Relaxed structures: Cmcm ScGe2(021) on Fm-3m Ag(111)

2 cells of ScGe2(021) on 9 of Ag(111), with [100] along [2-31]; the film is strained by +2.3% and −2.0% in the plane and +0.3% along its normal. The learned potential PET-MAD placed the film on the substrate, for up to three pairs of terminations. DFT then relaxed up to 6 Å on each side of the interface, with the rest of the substrate held and the rest of the film rigid, and the same atoms of each slab alone.

The interface (45 Ag, 32 Ge and 16 Sc atoms), relaxed in r2SCAN+rVV10:
93
Lattice="-1.4434 7.5003 0 -8.6606 0 0 0 0 38.4" pbc="T T F"
Ag -8.659 1.666 7.289
Ag -5.772 1.666 7.289
Ag -2.886 1.666 7.289
Ag -7.216 4.166 7.289
Ag -4.329 4.166 7.289
Ag -1.442 4.166 7.289
Ag -8.659 6.666 7.289
Ag -5.772 6.666 7.289
Ag -2.886 6.666 7.289
Ag -7.216 2.496 9.648
Ag -4.329 2.496 9.648
Ag -1.442 2.496 9.648
Ag -8.659 4.996 9.648
Ag -5.773 4.996 9.648
Ag -2.886 4.996 9.648
Ag -7.216 7.497 9.648
Ag -4.329 7.497 9.648
Ag -1.442 7.497 9.648
Ag -7.217 0.833 11.998
Ag -4.33 0.833 11.998
Ag -1.443 0.833 11.998
Ag -8.661 3.334 11.998
Ag -5.774 3.334 11.998
Ag -2.887 3.334 11.998
Ag -7.217 5.834 11.998
Ag -4.33 5.834 11.998
Ag -1.443 5.834 11.998
Ag -8.653 1.646 14.345
Ag -2.873 1.686 14.332
Ag -7.246 4.159 14.328
Ag -2.876 6.617 14.313
Ag -5.788 6.69 14.31
Ag -5.773 1.659 14.376
Ag -4.344 4.146 14.366
Ag -1.444 4.154 14.372
Ag -8.649 6.646 14.355
Ag -5.882 5.114 16.589
Ag -4.213 7.469 16.566
Ag -4.293 2.405 16.743
Ag -7.17 2.528 16.704
Ag -1.387 2.498 16.74
Ag -1.491 7.471 16.662
Ag -5.904 0.01 16.78
Ag -2.894 4.933 16.781
Ag -8.701 5.014 16.803
Ge -4.083 0.409 18.632
Ge -4.704 4.161 18.625
Ge -8.468 3.259 18.898
Ge -9.102 7.01 18.959
Sc -3.254 6.436 19.528
Sc -2.547 2.662 19.571
Sc -6.109 1.877 19.835
Sc -6.828 5.6 19.824
Ge -0.284 1.219 20.413
Ge -0.999 4.96 20.418
Ge -3.621 0.464 21.016
Ge -4.341 4.225 21.027
Ge -6.696 3.686 21.846
Ge -7.417 7.433 21.839
Ge -1.418 2.926 22.262
Ge -2.137 6.69 22.252
Sc -4.247 2.287 22.961
Sc -4.971 6.038 22.955
Sc -7.829 1.474 23.209
Sc -8.555 5.22 23.209
Ge -1.994 0.843 23.921
Ge -2.716 4.593 23.921
Ge -5.397 0.074 24.307
Ge -6.119 3.824 24.307
Ge -8.408 3.297 25.248
Ge -9.13 7.047 25.248
Ge -3.158 2.54 25.63
Ge -3.879 6.29 25.63
Sc -5.933 1.912 26.293
Sc -6.654 5.662 26.293
Sc -0.867 1.097 26.613
Sc -1.589 4.847 26.613
Ge -3.649 0.485 27.279
Ge -4.371 4.235 27.279
Ge -7.686 3.481 27.729
Ge -8.407 7.231 27.729
Ge -1.297 2.956 28.674
Ge -2.019 6.706 28.674
Ge -4.878 2.163 29.095
Ge -5.6 5.914 29.095
Sc -7.696 1.509 29.787
Sc -8.418 5.259 29.787
Sc -2.585 0.713 29.994
Sc -3.307 4.463 29.994
Ge -5.317 0.121 30.578
Ge -6.039 3.871 30.578
Ge -1.169 2.972 31.118
Ge -1.891 6.723 31.118

The strained slab of Cmcm ScGe2(021) alone (32 Ge and 16 Sc atoms), relaxed in r2SCAN+rVV10:
48
Lattice="-1.4434 7.5003 0 -8.6606 0 0 0 0 25.92" pbc="T T F"
Ge -3.944 0.413 6.651
Ge -4.666 4.163 6.651
Ge -8.305 3.308 7.286
Ge -9.027 7.059 7.286
Sc -2.573 2.66 7.706
Sc -3.294 6.41 7.706
Sc -6.009 1.888 7.982
Sc -6.731 5.638 7.982
Ge -0.345 1.204 8.511
Ge -1.066 4.954 8.511
Ge -3.758 0.441 9.087
Ge -4.48 4.191 9.087
Ge -6.773 3.67 9.994
Ge -7.495 7.42 9.994
Ge -1.41 2.951 10.4
Ge -2.131 6.701 10.4
Sc -4.215 2.298 11.11
Sc -4.937 6.048 11.11
Sc -7.814 1.489 11.446
Sc -8.536 5.239 11.446
Ge -1.952 0.861 12.105
Ge -2.674 4.611 12.105
Ge -5.355 0.092 12.492
Ge -6.077 3.842 12.492
Ge -8.366 3.315 13.433
Ge -9.088 7.065 13.433
Ge -3.115 2.558 13.815
Ge -3.837 6.308 13.815
Sc -5.891 1.93 14.477
Sc -6.612 5.68 14.477
Sc -0.825 1.115 14.797
Sc -1.546 4.865 14.797
Ge -3.607 0.503 15.464
Ge -4.329 4.253 15.464
Ge -7.644 3.499 15.914
Ge -8.365 7.249 15.914
Ge -1.255 2.974 16.859
Ge -1.977 6.724 16.859
Ge -4.836 2.181 17.28
Ge -5.558 5.931 17.28
Sc -7.654 1.527 17.972
Sc -8.376 5.277 17.972
Sc -2.543 0.731 18.179
Sc -3.264 4.481 18.179
Ge -5.275 0.139 18.763
Ge -5.997 3.889 18.763
Ge -1.127 2.99 19.303
Ge -1.849 6.74 19.303
